Relaxed structures: P4/nmm LaSF(001) on P63/mmc MoS2(0001)

5 cells of LaSF(001) on 9 of MoS2(0001), with [110] along [1-100]; the film is strained by +0.1% and −3.7% in the plane and +2.1% along its normal. The learned potential PET-MAD placed the film on the substrate, for up to three pairs of terminations. DFT then relaxed up to 6 Å on each side of the interface, with the rest of the substrate held and the rest of the film rigid, and the same atoms of each slab alone.

The interface (30 F, 30 La, 36 Mo and 102 S atoms), relaxed in r2SCAN+rVV10:
198
Lattice="0 5.4989 0 -14.2865 -2.7494 0 0 0 57.6" pbc="T T F"
S -12.7 -1.832 6.826
S -9.526 -1.832 6.826
S -11.113 0.918 6.826
S -7.938 0.918 6.826
S -4.763 0.918 6.826
S -1.589 0.918 6.826
S -6.351 3.667 6.826
S -3.176 3.667 6.826
S -0.001 3.667 6.826
Mo -11.114 -0.916 8.382
Mo -7.939 -0.916 8.382
Mo -4.764 -0.916 8.382
Mo -12.701 1.833 8.382
Mo -9.527 1.833 8.382
Mo -6.352 1.833 8.382
Mo -3.177 1.833 8.382
Mo -0.002 1.833 8.382
Mo -1.59 4.583 8.382
S -12.701 -1.831 9.938
S -9.526 -1.831 9.938
S -11.114 0.918 9.938
S -7.939 0.918 9.938
S -4.764 0.918 9.938
S -1.589 0.918 9.938
S -6.352 3.668 9.938
S -3.177 3.668 9.938
S -0.002 3.668 9.938
S -11.112 -0.916 12.987
S -7.937 -0.916 12.987
S -4.762 -0.916 12.987
S -12.699 1.833 12.987
S -9.524 1.833 12.987
S -6.349 1.833 12.987
S -3.175 1.833 12.987
S 0 1.833 12.987
S -1.587 4.582 12.987
Mo -12.699 -1.833 14.543
Mo -9.524 -1.833 14.543
Mo -11.112 0.916 14.543
Mo -7.937 0.916 14.543
Mo -4.762 0.916 14.543
Mo -1.587 0.916 14.543
Mo -6.349 3.666 14.543
Mo -3.175 3.666 14.543
Mo 0 3.666 14.543
S -11.112 -0.916 16.099
S -7.937 -0.916 16.099
S -4.762 -0.916 16.099
S -12.699 1.833 16.099
S -9.524 1.833 16.099
S -6.349 1.833 16.099
S -3.175 1.833 16.099
S 0 1.833 16.099
S -1.587 4.582 16.099
S -12.699 -1.833 19.189
S -9.524 -1.833 19.189
S -11.112 0.916 19.189
S -7.937 0.916 19.189
S -4.762 0.916 19.189
S -1.587 0.916 19.189
S -6.349 3.666 19.189
S -3.175 3.666 19.189
S 0 3.666 19.189
Mo -11.112 -0.916 20.744
Mo -7.937 -0.916 20.744
Mo -4.762 -0.916 20.744
Mo -12.699 1.833 20.744
Mo -9.524 1.833 20.744
Mo -6.349 1.833 20.744
Mo -3.175 1.833 20.744
Mo 0 1.833 20.744
Mo -1.587 4.582 20.744
S -12.699 -1.833 22.3
S -9.524 -1.833 22.3
S -11.112 0.916 22.3
S -7.937 0.916 22.3
S -4.762 0.916 22.3
S -1.587 0.916 22.3
S -6.349 3.666 22.3
S -3.175 3.666 22.3
S 0 3.666 22.3
S -11.117 -0.926 25.338
S -7.937 -0.923 25.338
S -12.701 1.819 25.339
S -9.527 1.827 25.338
S -6.349 1.821 25.339
S -3.179 1.826 25.338
S 0.001 1.824 25.338
S -4.766 4.57 25.339
S -1.589 4.577 25.338
Mo -12.701 -1.848 26.894
Mo -11.112 0.905 26.894
Mo -7.938 0.911 26.891
Mo -4.762 0.903 26.894
Mo -1.589 0.913 26.889
Mo -9.527 3.662 26.889
Mo -6.354 3.652 26.894
Mo -3.177 3.659 26.891
Mo -0.003 3.656 26.893
S -14.285 -0.928 28.448
S -11.118 -0.93 28.448
S -7.939 -0.917 28.446
S -12.7 1.809 28.447
S -9.526 1.838 28.444
S -6.346 1.813 28.447
S -3.177 1.829 28.447
S -4.768 4.561 28.447
S -1.59 4.588 28.444
S -12.777 -2.34 31.596
S -9.918 0.385 31.587
S -4.203 0.402 31.594
S -7.063 3.147 31.592
S -1.348 3.131 31.586
La -12.776 0.395 32.508
La -7.062 0.394 32.509
La -1.347 0.392 32.508
La -9.919 3.142 32.508
La -4.204 3.144 32.508
F -14.206 -0.981 34.126
F -11.346 -0.981 34.126
F -8.491 -0.982 34.125
F -5.633 -0.981 34.123
F -14.206 1.767 34.12
F -11.347 1.767 34.121
F -8.491 1.767 34.122
F -5.633 1.768 34.124
F -2.775 1.768 34.125
F -2.775 4.516 34.121
La -12.776 -2.356 35.743
La -9.919 0.392 35.745
La -4.204 0.393 35.744
La -7.062 3.142 35.744
La -1.347 3.141 35.745
S -12.776 0.393 36.605
S -7.062 0.393 36.605
S -1.347 0.393 36.605
S -9.919 3.142 36.605
S -4.204 3.142 36.605
S -12.775 -2.357 38.713
S -9.918 0.392 38.713
S -4.203 0.392 38.713
S -7.061 3.142 38.713
S -1.346 3.142 38.713
La -12.777 0.391 39.58
La -7.062 0.391 39.58
La -1.347 0.391 39.58
La -9.919 3.14 39.58
La -4.205 3.14 39.58
F -14.205 -0.983 41.198
F -11.348 -0.983 41.2
F -8.491 -0.983 41.198
F -5.633 -0.983 41.2
F -14.205 1.767 41.2
F -11.348 1.766 41.198
F -8.491 1.767 41.2
F -5.633 1.766 41.198
F -2.776 1.767 41.2
F -2.776 4.516 41.198
La -12.776 -2.357 42.819
La -9.919 0.392 42.819
La -4.204 0.392 42.819
La -7.062 3.142 42.819
La -1.347 3.142 42.819
S -12.776 0.393 43.685
S -7.062 0.393 43.685
S -1.347 0.393 43.685
S -9.919 3.142 43.685
S -4.204 3.142 43.685
S -12.775 -2.357 45.792
S -9.918 0.392 45.792
S -4.203 0.392 45.792
S -7.061 3.142 45.792
S -1.346 3.142 45.792
La -12.78 0.39 46.658
La -7.066 0.39 46.658
La -1.351 0.39 46.658
La -9.923 3.139 46.658
La -4.208 3.139 46.658
F -14.205 -0.984 48.29
F -11.346 -0.989 48.291
F -8.49 -0.984 48.29
F -5.631 -0.989 48.291
F -14.203 1.76 48.291
F -11.348 1.766 48.29
F -8.488 1.76 48.291
F -5.633 1.766 48.29
F -2.774 1.76 48.291
F -2.776 4.515 48.29
La -12.778 -2.364 49.933
La -9.921 0.386 49.933
La -4.207 0.386 49.933
La -7.064 3.135 49.933
La -1.349 3.135 49.933
S -12.778 0.39 50.872
S -7.063 0.39 50.872
S -1.349 0.39 50.872
S -9.921 3.14 50.872
S -4.206 3.14 50.872

The strained slab of P4/nmm LaSF(001) alone (30 F, 30 La and 30 S atoms), relaxed in r2SCAN+rVV10:
90
Lattice="0 5.4989 0 -14.2865 -2.7494 0 0 0 33.6" pbc="T T F"
S -12.776 -2.367 7.152
S -9.919 0.383 7.152
S -4.204 0.383 7.152
S -7.061 3.132 7.152
S -1.347 3.132 7.152
La -12.776 0.383 8.095
La -7.062 0.383 8.095
La -1.347 0.383 8.095
La -9.919 3.132 8.095
La -4.204 3.132 8.095
F -14.205 -0.992 9.718
F -11.347 -0.992 9.718
F -8.49 -0.992 9.718
F -5.633 -0.992 9.718
F -14.204 1.758 9.718
F -11.347 1.757 9.718
F -8.49 1.758 9.718
F -5.633 1.757 9.718
F -2.775 1.758 9.718
F -2.776 4.506 9.718
La -12.776 -2.367 11.34
La -9.919 0.383 11.34
La -4.204 0.383 11.34
La -7.061 3.132 11.34
La -1.347 3.132 11.34
S -12.776 0.383 12.208
S -7.062 0.383 12.208
S -1.347 0.383 12.208
S -9.919 3.132 12.208
S -4.204 3.132 12.208
S -12.775 -2.367 14.316
S -9.918 0.382 14.316
S -4.204 0.382 14.316
S -7.061 3.132 14.316
S -1.346 3.132 14.316
La -12.777 0.381 15.182
La -7.062 0.381 15.182
La -1.348 0.381 15.182
La -9.919 3.131 15.182
La -4.205 3.131 15.182
F -14.205 -0.993 16.801
F -11.348 -0.992 16.802
F -8.491 -0.993 16.801
F -5.633 -0.992 16.802
F -14.205 1.757 16.802
F -11.348 1.757 16.801
F -8.491 1.757 16.802
F -5.633 1.757 16.801
F -2.776 1.757 16.802
F -2.776 4.506 16.801
La -12.777 -2.367 18.421
La -9.919 0.383 18.421
La -4.205 0.383 18.421
La -7.062 3.132 18.421
La -1.347 3.132 18.421
S -12.776 0.383 19.287
S -7.062 0.383 19.287
S -1.347 0.383 19.287
S -9.919 3.132 19.287
S -4.204 3.132 19.287
S -12.775 -2.367 21.395
S -9.918 0.382 21.395
S -4.204 0.382 21.395
S -7.061 3.132 21.395
S -1.346 3.132 21.395
La -12.78 0.38 22.26
La -7.066 0.38 22.26
La -1.351 0.38 22.26
La -9.923 3.129 22.26
La -4.208 3.129 22.26
F -14.205 -0.993 23.893
F -11.346 -0.999 23.893
F -8.491 -0.993 23.893
F -5.631 -0.999 23.893
F -14.203 1.751 23.893
F -11.348 1.756 23.893
F -8.488 1.751 23.893
F -5.633 1.756 23.893
F -2.774 1.751 23.893
F -2.776 4.506 23.893
La -12.779 -2.373 25.535
La -9.921 0.376 25.535
La -4.207 0.376 25.535
La -7.064 3.126 25.535
La -1.349 3.126 25.535
S -12.778 0.381 26.475
S -7.063 0.381 26.475
S -1.349 0.381 26.475
S -9.921 3.13 26.475
S -4.206 3.13 26.475
